Relaxed structures: amorphous Si59B34Zr7 oxide

A learned potential made each cell by melting and quenching, and DFT then relaxed it at 0 K.

A cell of the glass, with its volume free (B12O64Si21Zr2), relaxed in r2SCAN+rVV10:
99
Lattice="11.2928 0 0 0 11.2928 0 0 0 11.2928" pbc="T T T"
O 4.502 0.435 0.006
O 4.033 9.427 0.327
O 10.748 5.047 0.612
O 1.007 10.027 0.662
O 9.591 0.78 0.89
O 6.783 3.176 0.863
O 6.069 6.949 0.913
O 2.747 7.25 1.053
B 10.564 1.668 1.297
O 0.572 1.266 1.424
Si 4.149 0.822 1.544
O 3.855 2.41 1.537
O 10.225 2.957 1.529
B 10.935 4.141 1.619
B 6.586 4.259 1.651
Si 1.252 11.135 1.82
O 7.601 5.154 1.862
O 7.383 9.961 1.878
O 2.817 0.074 2.046
O 5.309 4.552 2.112
O 8.288 7.738 2.095
B 8.433 9.099 2.128
Si 7.077 6.675 2.16
B 2.139 7.277 2.201
O 9.652 9.6 2.442
O 5.387 0.363 2.48
Si 4.104 3.595 2.6
O 0.438 4.409 2.671
O 2.782 4.421 2.975
Si 6.288 10.4 2.992
O 5.397 9.055 3.184
O 0.622 10.617 3.203
O 1.602 7.264 3.298
B 1.501 4.451 3.508
O 6.449 6.641 3.638
O 7.055 2.479 3.698
Si 10.386 10.342 3.669
O 4.625 2.85 3.942
O 9.712 0.473 4.092
B 4.518 8.733 4.172
B 5.835 2.371 4.288
O 7.045 10.812 4.358
B 5.43 6.471 4.518
O 3.648 9.701 4.579
O 4.515 7.481 4.738
Zr 8.045 1.186 4.886
O 1.238 4.425 4.852
O 10.423 9.339 4.936
O 5.333 5.301 5.236
O 5.85 1.623 5.473
O 3.399 0.697 5.986
Si 3.38 10.346 6.027
B 1.765 4.685 6.086
O 2.924 5.407 6.245
Si 4.591 1.659 6.532
O 8.303 2.332 6.505
Si 4.396 4.811 6.484
Zr 0.1 9.272 6.614
O 1.972 9.821 6.581
O 4.184 3.2 6.652
O 4.662 9.914 6.943
B 8.593 3.472 7.186
O 1.155 4.24 7.214
O 9.903 3.747 7.451
O 10.572 10.852 7.454
O 7.647 4.416 7.582
O 5.149 5.267 7.838
O 11.038 7.707 7.782
O 5.193 1.009 7.89
O 0.531 1.857 8.043
Si 0.065 3.425 8.057
Si 5.347 10.707 8.176
O 6.908 10.298 8.34
Si 11.184 0.49 8.628
Si 6.481 4.821 8.637
O 8.714 8.373 8.723
Si 10.135 7.679 9.121
Si 7.698 9.395 9.441
O 0.939 10.813 9.439
O 4.517 10.249 9.472
O 10.042 0.991 9.641
O 6.283 3.527 9.595
O 11.28 3.949 9.597
O 6.753 6.053 9.68
O 9.885 6.211 9.725
O 2.1 8.509 10.104
O 10.819 8.651 10.242
O 4.382 7.14 10.28
O 6.612 8.577 10.288
O 8.754 3.919 10.446
Si 10.138 4.773 10.417
Si 0.868 9.522 10.432
O 7.646 1.475 10.459
O 8.503 10.318 10.49
Si 5.982 7.134 10.604
Si 8.933 0.551 10.725
Si 7.395 3.048 10.673
B 4.378 10.478 10.797
Si 3.326 8.075 11.05

A cell of the glass, with its volume free (B12O66Si21Zr3), relaxed in r2SCAN+rVV10:
102
Lattice="11.2371 0 0 0 11.2371 0 0 0 11.2371" pbc="T T T"
Si 7.833 6.239 0.008
Si 0.508 0.411 0.095
O 3.931 7.001 0.192
O 6.287 6.644 0.331
O 10.556 10.655 0.555
O 3.458 4.686 0.681
B 3.136 5.97 0.676
O 1.848 6.429 1.071
O 2.328 9.045 1.121
O 1.656 0.618 1.216
Si 3.28 0.825 1.175
O 8.641 6.106 1.395
O 4.015 10.653 1.457
B 3.481 9.413 1.736
O 10.081 8.334 1.823
Si 9.841 9.927 1.802
O 8.225 10.157 1.883
O 3.905 1.806 2.3
B 1.217 6.205 2.281
O 11.112 6.085 2.358
Si 9.689 6.852 2.359
O 4.172 8.598 2.632
B 3.986 2.96 3.005
B 7.533 10.52 3.025
O 10.489 10.616 3.117
O 7.927 3.127 3.241
O 6.278 10.067 3.25
O 5.217 3.475 3.344
O 2.811 3.568 3.351
O 2.015 6.057 3.374
O 9.968 1.935 3.575
O 6.46 7.444 3.569
Si 5.463 8.728 3.615
B 9.208 3.07 3.715
O 8.98 6.808 3.806
O 8.123 0.087 3.969
Si 9.711 0.426 4.067
Si 6.621 3.558 4.131
Si 2.271 4.764 4.284
O 9.818 4.103 4.38
Si 7.509 6.586 4.478
O 6.922 5.081 4.584
O 0.88 4.288 5.053
O 5.037 8.78 5.182
O 0.701 9.395 5.171
O 2.654 10.776 5.17
B 10.83 3.867 5.287
B 2.048 9.536 5.294
O 6.582 2.496 5.362
O 3.251 4.992 5.54
O 10.293 0.22 5.565
O 2.739 8.413 5.607
O 7.715 7.088 6.008
B 4.051 8.328 5.994
O 9.497 9.017 5.971
O 2.133 2.082 6.054
Si 10.767 9.988 6.101
O 4.485 1.16 6.207
Si 2.941 0.712 6.259
Si 6.037 1.452 6.464
O 10.526 3.238 6.456
O 6.759 11.224 6.575
Si 8.597 8.075 6.929
Zr 2.428 3.844 6.955
O 4.334 7.825 7.232
O 0.092 10.129 7.621
O 2.504 0.058 7.7
O 8.884 1.715 7.809
Si 10.32 2.424 7.827
O 7.589 8.986 7.786
O 6.305 2.124 7.932
O 0.99 4.83 7.853
O 9.611 7.35 7.955
Si 6.753 10.334 7.954
O 0.336 1.429 8.069
O 5.244 9.972 8.396
Si 1.028 11.234 8.361
O 3.541 3.564 8.519
Si 4.45 8.584 8.655
Si 7.594 1.602 8.797
O 7.408 0.026 9.122
O 10.373 3.283 9.204
O 3.03 8.906 9.333
Si 0.873 5.226 9.405
Si 10.002 7.265 9.531
O 5.345 7.637 9.642
O 10.655 5.805 9.808
O 2.027 6.277 9.768
O 11.133 8.304 10.044
O 1.12 10.98 9.962
O 7.746 2.488 10.119
B 0.037 2.962 10.192
O 1.117 3.83 10.332
O 8.595 7.348 10.348
Zr 3.862 3.379 10.435
B 7.115 3.675 10.414
O 5.77 3.713 10.543
O 7.884 4.791 10.541
Zr 1.802 8.121 10.642
B 5.212 7.077 10.867
O 3.604 1.514 10.981
O 11.122 1.857 10.959

A cell of the glass, with its volume free (B12O64Si20Zr3), relaxed in r2SCAN+rVV10:
99
Lattice="10.9308 0 0 0 10.9308 0 0 0 10.9308" pbc="T T T"
O 5.554 0.153 0.037
O 0.358 1.199 0.308
O 2.957 1.548 0.324
O 6.969 1.898 0.747
Si 5.705 4.741 0.705
B 0.67 8.54 0.786
B 6.221 0.799 1.032
Si 3.101 3.052 0.954
O 9.392 2.838 1.094
O 4.616 3.602 1.108
Si 9.082 9.685 1.102
O 5.278 6.219 1.207
O 7.185 4.41 1.318
Si 10.256 1.503 1.501
O 1.816 8.248 1.463
O 10.477 8.925 1.461
O 9.209 0.271 1.622
Si 7.856 2.964 1.591
O 7.832 8.92 1.779
O 6.167 0.298 2.301
O 2.49 3.062 2.449
Si 5.265 6.8 2.729
O 0.044 1.682 2.93
O 4.045 7.858 2.877
Si 2.441 8.105 2.96
B 7.606 8.439 3.028
O 7.903 2.679 3.159
O 6.601 7.552 3.223
O 3.863 0.442 3.541
O 5.25 5.436 3.636
O 1.891 6.742 3.636
Si 5.473 0.416 3.73
O 0.361 4.528 3.665
O 2.107 9.449 3.848
Zr 1.27 2.81 3.944
O 10.266 6.992 3.868
O 8.445 8.811 4.052
Si 0.567 6.02 4.221
O 5.929 1.726 4.558
Si 7.243 2.669 4.619
Si 2.863 10.673 4.621
O 5.849 10.055 4.651
B 5.903 5.192 4.819
Si 9.402 7.858 4.924
O 6.759 4.151 5.021
O 2.009 0.997 5.254
O 8.37 2.082 5.593
O 2.249 3.845 5.733
O 8.494 6.799 5.74
O 0.71 5.913 5.846
B 5.118 9.717 5.761
O 3.768 10.021 5.823
O 5.639 6.039 5.852
O 10.364 8.668 5.939
O 10.91 2.372 6.353
Si 1.9 5.176 6.632
Si 9.489 1.651 6.676
O 9.699 0.056 6.756
O 5.734 9.126 6.819
B 8.571 6.186 6.939
O 2.963 6.347 6.958
Zr 1.966 2.199 7.097
B 6.108 6.035 7.125
Si 10.091 9.522 7.292
O 3.942 2.328 7.414
O 7.395 5.776 7.52
O 9.699 5.953 7.661
O 5.965 3.501 8
O 8.774 2.013 8.104
O 1.674 4.402 8.11
O 5.286 6.346 8.143
O 8.854 8.813 8.061
B 4.964 2.573 8.246
O 0.495 9.603 8.23
Si 3.759 6.795 8.305
Si 5.273 9.202 8.385
O 3.877 8.38 8.577
O 4.912 10.735 8.716
O 1.562 1.675 8.914
B 9.001 3.04 8.939
B 6.566 4.009 9.132
O 10.168 3.536 9.327
O 6.52 8.709 9.277
O 7.925 3.868 9.415
O 5.114 1.978 9.494
Si 8.118 8.553 9.493
B 0.993 9.465 9.508
Zr 9.576 5.512 9.56
O 3.053 6.081 9.56
B 5.187 0.645 9.746
Si 1.84 5.018 9.696
O 5.824 4.693 10.032
O 0.498 5.764 10.139
O 8.472 7.102 10.102
O 1.887 10.352 10.061
O 0.577 8.461 10.33
Si 1.702 0.998 10.368
O 8.717 9.723 10.458
O 2.271 3.946 10.804

A cell of the glass, with its volume free (B12O64Si21Zr2), relaxed in r2SCAN+rVV10:
99
Lattice="11.1708 0 0 0 11.1708 0 0 0 11.1708" pbc="T T T"
O 6.198 0.273 0.04
Si 7.781 11.067 0.234
B 7.042 5.716 0.3
O 7.251 7.183 0.535
Si 8.571 8.131 0.507
O 3.299 6.231 0.839
Zr 4.82 7.476 0.786
B 5.328 10.711 0.783
O 3.994 10.87 0.805
Si 1.121 0.467 0.882
O 10.784 0.343 1.433
O 1.865 1.764 1.442
B 3.141 9.911 1.385
O 1.818 10.256 1.375
O 6.68 5.088 1.55
O 5.945 9.727 1.606
O 8.22 0.374 1.739
O 3.577 8.722 1.842
O 1.764 4.322 1.875
O 9.051 8.309 2.043
Si 2.295 5.854 2.061
O 0.946 6.785 2.212
Si 9.632 0.415 2.548
Si 2.123 2.911 2.537
O 5.507 7.036 2.868
O 3.68 2.914 2.978
Si 6.404 5.661 3.023
B 6.085 10.008 2.963
O 9.83 1.761 3.422
O 3.036 6.053 3.475
B 0.523 6.824 3.515
Si 8.692 9.006 3.458
O 7.173 9.552 3.603
O 9.651 10.322 3.588
O 5.114 10.759 3.57
O 1.196 2.54 3.838
O 7.745 6.013 3.841
O 5.556 4.608 3.931
Si 4.704 3.273 4.182
O 0.129 5.669 4.154
O 0.422 7.999 4.218
O 5.732 2.015 4.357
Si 10.925 2.253 4.509
Zr 4.083 7.475 4.484
B 8.575 6.61 4.737
O 8.877 7.948 4.66
O 2.629 8.795 4.669
Si 5.176 0.579 4.873
B 1.305 8.814 4.853
O 10.4 3.534 5.309
O 3.679 0.865 5.518
Si 10.626 5.126 5.53
O 11.119 1.029 5.587
O 3.79 3.26 5.559
O 5.442 8.544 5.633
O 9.2 5.867 5.701
O 0.774 9.672 5.805
B 3.243 2.084 5.991
O 3.816 6.326 6.049
O 6.109 11.101 5.999
Si 11.089 10.828 6.419
Si 6.072 9.6 6.655
O 0.359 5.335 6.848
O 2.23 2.154 6.937
O 9.655 10.412 6.971
O 7.591 9.239 7.063
B 8.876 9.341 7.414
B 1.103 1.726 7.49
Si 3.673 6.565 7.613
O 0.884 0.254 7.77
O 0.078 2.459 7.918
O 3.211 8.082 7.974
O 5.24 9.755 8.05
O 2.566 5.578 8.24
O 9.411 8.393 8.233
Si 0.976 5.63 8.318
O 5.032 6.355 8.428
O 9.308 4.233 8.517
O 6.685 4.751 8.649
O 0.398 7.017 8.866
Si 4.007 9.156 8.893
Si 10.627 3.439 9.048
O 2.867 10.306 9.141
B 5.81 5.627 9.236
Si 1.324 10.66 9.271
O 0.59 4.494 9.416
Si 10.542 8.134 9.351
Si 7.974 4.233 9.46
O 0.268 9.488 9.47
O 7.766 2.668 9.877
B 8.873 1.943 10.181
O 10.126 2.515 10.274
O 4.525 8.578 10.315
O 1.122 0.583 10.422
O 8.758 0.613 10.355
O 5.78 5.814 10.604
O 9.824 7.704 10.74
O 8.137 5.133 10.782
O 8.053 9.528 11.083
